Relaxed structures: Pnma LaInO3(001) on I-42d CuInSe2(110)

2 cells of LaInO3(001) on 2 of CuInSe2(110), with [010] along [1-10]; the film is strained by −0.5% and −2.2% in the plane and +1.3% along its normal. The learned potential PET-MAD placed the film on the substrate, for up to three pairs of terminations. DFT then relaxed up to 6 Å on each side of the interface, with the rest of the substrate held and the rest of the film rigid, and the same atoms of each slab alone.

The interface (22 Cu, 50 In, 28 La, 84 O and 44 Se atoms), relaxed in r2SCAN+rVV10:
228
Lattice="4.7131 6.689 0 -9.4933 6.689 0 0 0 56" pbc="T T F"
Se -6.941 7.616 7.29
Se 0.162 7.616 7.29
Se -2.388 4.078 7.457
Se -4.778 10.767 7.457
In -9.012 6.515 8.161
In -1.908 6.515 8.161
Cu -6.826 9.763 8.178
Cu 0.277 9.763 8.178
Cu -6.184 6.815 9.399
Cu 0.919 6.815 9.399
Se -5.91 4.343 9.502
Se 1.193 4.343 9.502
In -1.187 3.265 9.604
In -3.577 9.954 9.604
Se -3.761 7.378 9.734
Se 3.342 7.378 9.734
Se -7.209 7.451 11.503
Se -0.106 7.451 11.503
In -4.744 3.377 11.626
In 2.359 3.377 11.626
Cu -2.399 6.683 11.61
Cu 4.705 6.683 11.61
Se -2.302 4.273 11.76
Se -4.692 10.962 11.76
Se -1.115 0.937 13.551
Se -3.506 7.626 13.551
Cu -1.195 3.345 13.674
In -5.942 6.689 13.674
In 1.161 6.689 13.674
Cu -3.585 10.034 13.674
Se 1.099 4.08 13.798
Se -1.291 10.769 13.798
Se -2.453 4.08 15.596
Se -4.843 10.769 15.596
In 0 0 15.72
Cu -4.747 3.344 15.72
Cu 2.357 3.344 15.72
In -2.39 6.689 15.72
Se -7.057 7.626 15.843
Se 0.046 7.626 15.843
Se -5.862 4.282 17.642
Se 1.241 4.282 17.642
In -1.195 3.345 17.766
Cu -5.942 6.689 17.766
Cu 1.161 6.689 17.766
In -3.585 10.034 17.766
Se -3.648 7.424 17.889
Se 3.455 7.424 17.889
Se -7.199 7.424 19.688
Se -0.096 7.424 19.688
Cu 0 0 19.811
In -4.747 3.344 19.811
In 2.357 3.344 19.811
Cu -2.39 6.689 19.811
Se -2.31 4.282 19.935
Se -4.701 10.971 19.935
Se -1.115 0.937 21.733
Se -3.506 7.626 21.733
Cu -1.195 3.345 21.857
In -5.942 6.689 21.857
In 1.161 6.689 21.857
Cu -3.585 10.034 21.857
Se 1.099 4.08 21.98
Se -1.291 10.769 21.98
Se -2.456 4.08 23.748
Se -4.89 10.753 23.736
In -9.45 6.666 23.879
In -2.398 6.683 23.924
Cu -0.003 9.994 23.866
Cu 2.297 3.406 23.957
Se 0.044 7.615 24.031
Se -7.056 7.688 24.005
Se -5.877 4.325 25.703
In -3.522 9.997 25.818
In -1.225 3.269 25.895
Se 1.157 4.385 25.857
Cu -5.905 6.704 25.86
Cu 1.112 6.786 26.02
Se 3.449 7.365 26.033
Se -3.621 7.414 26.136
In -7.018 9.886 27.731
Cu 0.067 1.342 27.797
Se -2.471 4.228 27.923
Cu -2.142 6.609 27.866
Se -7.078 7.321 27.9
Se -4.703 10.99 27.907
Se 0.025 7.648 27.962
In -0.502 10.257 28.095
O -0.253 2.346 29.42
O -5.095 5.288 29.364
O -2.164 9.608 29.382
O 2.218 6.074 29.626
O 2.282 3.354 29.85
La -4.494 8.206 29.925
La 0.182 4.878 29.985
O -2.639 6.804 29.97
La 2.408 8.243 30.289
In -8.144 8.228 30.544
In -1.074 8.197 30.547
La -2.448 11.683 30.467
In -3.417 4.879 30.574
In -5.857 11.589 30.553
O 0.502 9.603 30.98
O -4.376 13.061 30.998
O -6.275 7.484 31.385
O -4.497 10.082 31.375
O -1.571 4.23 31.476
O 0.082 6.671 31.544
O 0.777 2.312 32.396
O -3.998 5.605 32.436
O -1.985 8.517 32.406
O 2.784 5.109 32.454
O 2.738 8.026 32.623
O -2.036 11.407 32.7
In -0.966 3.153 33.289
La -1.911 6.318 33.294
In -5.691 6.508 33.31
In 1.377 6.465 33.299
La -6.682 9.658 33.337
In -3.373 9.814 33.314
La -0.045 9.991 33.448
La 4.673 6.671 33.475
O 0.018 4.938 33.987
O -4.734 8.304 33.963
O -2.649 3.72 34.508
O -7.389 7.106 34.49
O 0.269 7.864 34.508
O -4.486 11.209 34.504
O -0.316 2.079 35.097
O -5.063 5.423 35.097
O 2.614 6.231 35.094
O -2.133 9.575 35.094
O -2.364 6.626 35.581
O -7.111 9.97 35.581
In -3.349 4.819 36.244
In -8.096 8.164 36.244
In -0.992 8.165 36.243
La 2.313 8.344 36.167
In -5.739 11.51 36.243
La -2.434 11.688 36.167
La 0.452 4.642 36.328
La -4.295 7.986 36.328
O 0.38 9.703 36.908
O -4.367 13.047 36.908
O -1.635 4.215 37.395
O 0.147 6.758 37.399
O -6.382 7.56 37.395
O -4.6 10.102 37.399
O 0.738 2.543 37.994
O 2.519 5.086 37.989
O -4.009 5.887 37.994
O -2.228 8.431 37.989
O 2.753 8.03 38.481
O -1.993 11.374 38.481
In -0.976 3.147 39.147
La -1.923 6.316 39.065
In -5.723 6.491 39.147
In 1.381 6.493 39.146
La -6.669 9.66 39.065
In -3.366 9.837 39.146
La 4.686 6.673 39.222
La -0.061 10.017 39.222
O 0.011 4.953 39.81
O -4.736 8.297 39.81
O -2.689 3.754 40.294
O -7.436 7.099 40.294
O 0.24 7.902 40.295
O -4.507 11.246 40.295
O -0.316 2.079 40.897
O -5.063 5.423 40.897
O 2.614 6.231 40.894
O -2.133 9.575 40.894
O -2.364 6.626 41.381
O -7.111 9.97 41.381
In -3.349 4.819 42.044
In -8.096 8.164 42.044
In -0.992 8.165 42.043
La 2.313 8.344 41.967
In -5.739 11.51 42.043
La -2.434 11.688 41.967
La 0.452 4.642 42.128
La -4.295 7.986 42.128
O 0.38 9.703 42.709
O -4.367 13.047 42.709
O -1.635 4.215 43.195
O 0.147 6.758 43.199
O -6.382 7.56 43.195
O -4.6 10.102 43.199
O 0.739 2.579 43.773
O 2.491 5.072 43.77
O -4.008 5.924 43.773
O -2.256 8.416 43.77
O 2.766 8.017 44.289
O -1.98 11.361 44.289
La -1.925 6.323 44.859
La -6.671 9.668 44.859
In -0.968 3.126 44.954
In -5.715 6.47 44.954
In 1.401 6.493 44.953
La 4.685 6.665 45.045
In -3.346 9.837 44.953
La -0.062 10.01 45.045
O -0.008 4.967 45.601
O -4.755 8.311 45.601
O -2.674 3.908 45.93
O -7.421 7.253 45.93
O 0.079 7.831 45.926
O -4.668 11.175 45.926
O -0.281 2.084 46.728
O -5.028 5.428 46.728
O 2.606 6.193 46.735
O -2.14 9.537 46.735
O 2.309 3.336 47.549
O -2.438 6.681 47.549
In -3.275 4.729 47.796
In -8.021 8.074 47.796
In -0.882 8.129 47.801
In -5.629 11.473 47.801
La 0.287 4.771 47.888
La -4.46 8.115 47.888
La 2.367 8.306 48.007
La -2.38 11.65 48.007
O 0.317 9.746 48.354
O -4.43 13.09 48.354
O -1.621 3.806 48.719
O 0.544 6.885 48.725
O -6.368 7.151 48.719
O -4.202 10.229 48.725

The strained slab of Pnma LaInO3(001) alone (28 In, 28 La and 84 O atoms), relaxed in r2SCAN+rVV10:
140
Lattice="4.7131 6.689 0 -9.4933 6.689 0 0 0 33.6" pbc="T T F"
O -0.292 2.545 7.228
O 2.189 6.069 7.228
O -2.612 9.511 7.25
O -5.155 5.903 7.251
O -6.636 9.647 7.387
O -2.395 6.658 7.614
La -4.575 8.195 7.768
La 2.49 8.225 8.014
In -3.484 4.973 8.149
In -8.139 8.301 8.103
In -1.174 8.251 8.149
In -5.875 11.516 8.102
La -2.322 11.612 8.086
La 0.366 4.716 8.165
O 0.47 9.645 8.301
O -4.344 13.037 8.391
O -1.72 4.23 9.226
O 0.115 6.84 9.229
O -6.473 7.568 9.274
O -4.624 10.196 9.275
O 0.743 2.558 9.909
O 2.504 5.073 9.9
O -4.043 5.615 10.077
O -1.97 8.562 10.076
O 2.823 7.985 10.309
O -2.039 11.413 10.374
La -1.964 6.355 10.915
La -6.667 9.666 10.94
In -0.993 3.165 10.999
In -5.717 6.514 10.994
In 1.367 6.512 11.001
In -3.377 9.837 10.995
La -4.747 13.324 11.044
La -0.059 10.015 11.087
O -0.035 4.994 11.634
O -4.714 8.292 11.646
O -2.684 3.706 12.184
O -7.442 7.109 12.152
O 0.288 7.923 12.185
O -4.516 11.262 12.152
O -0.319 2.088 12.755
O -5.066 5.433 12.755
O 2.611 6.24 12.752
O -2.136 9.585 12.752
O -2.367 6.636 13.24
O -7.113 9.98 13.24
La 2.31 8.353 13.826
La -2.436 11.698 13.826
In -3.352 4.829 13.903
In -8.098 8.174 13.903
In -0.995 8.175 13.902
In -5.742 11.519 13.902
La 0.449 4.652 13.986
La -4.298 7.996 13.986
O 0.377 9.713 14.567
O -4.369 13.057 14.567
O -1.638 4.225 15.054
O 0.144 6.767 15.057
O -6.385 7.569 15.054
O -4.603 10.111 15.057
O 2.516 5.096 15.648
O -2.231 8.44 15.648
O 0.735 2.552 15.653
O -4.011 5.897 15.653
O 2.751 8.04 16.14
O -1.996 11.384 16.14
La -1.925 6.325 16.723
La -6.672 9.67 16.723
In -0.979 3.156 16.805
In -5.725 6.501 16.805
In 1.378 6.502 16.805
In -3.368 9.847 16.805
La 4.683 6.682 16.881
La -0.064 10.027 16.881
O 0.008 4.962 17.468
O -4.739 8.307 17.468
O -2.692 3.764 17.952
O -7.439 7.108 17.952
O 0.237 7.911 17.954
O -4.509 11.255 17.954
O -0.319 2.088 18.555
O -5.066 5.433 18.555
O 2.611 6.24 18.552
O -2.136 9.585 18.552
O -2.367 6.636 19.04
O -7.113 9.98 19.04
La 2.31 8.353 19.626
La -2.436 11.698 19.626
In -3.352 4.829 19.703
In -8.098 8.174 19.703
In -0.995 8.175 19.702
In -5.742 11.519 19.702
La 0.449 4.652 19.786
La -4.298 7.996 19.786
O 0.377 9.713 20.367
O -4.369 13.057 20.367
O -1.638 4.225 20.854
O 0.144 6.767 20.857
O -6.385 7.569 20.854
O -4.603 10.111 20.857
O 0.736 2.589 21.431
O 2.488 5.081 21.429
O -4.01 5.933 21.431
O -2.259 8.426 21.429
O 2.763 8.026 21.947
O -1.983 11.371 21.947
La -1.928 6.333 22.518
La -6.674 9.677 22.518
In -0.971 3.135 22.613
In -5.717 6.48 22.613
In 1.398 6.502 22.611
In -3.348 9.847 22.611
La 4.682 6.675 22.704
La -0.064 10.019 22.704
O -0.011 4.976 23.26
O -4.758 8.321 23.26
O -2.677 3.918 23.588
O -7.424 7.262 23.588
O 0.076 7.84 23.585
O -4.671 11.185 23.585
O -0.284 2.093 24.387
O -5.031 5.438 24.387
O 2.603 6.202 24.393
O -2.143 9.547 24.393
O 2.306 3.346 25.207
O -2.441 6.69 25.207
In -3.277 4.739 25.454
La 0.284 4.78 25.546
In -8.024 8.083 25.454
La -4.463 8.125 25.546
In -0.885 8.138 25.459
In -5.632 11.483 25.459
La 2.364 8.315 25.665
La -2.383 11.66 25.665
O 0.314 9.755 26.013
O -4.433 13.1 26.013
O -1.624 3.816 26.377
O 0.542 6.894 26.384
O -6.37 7.16 26.377
O -4.205 10.239 26.384
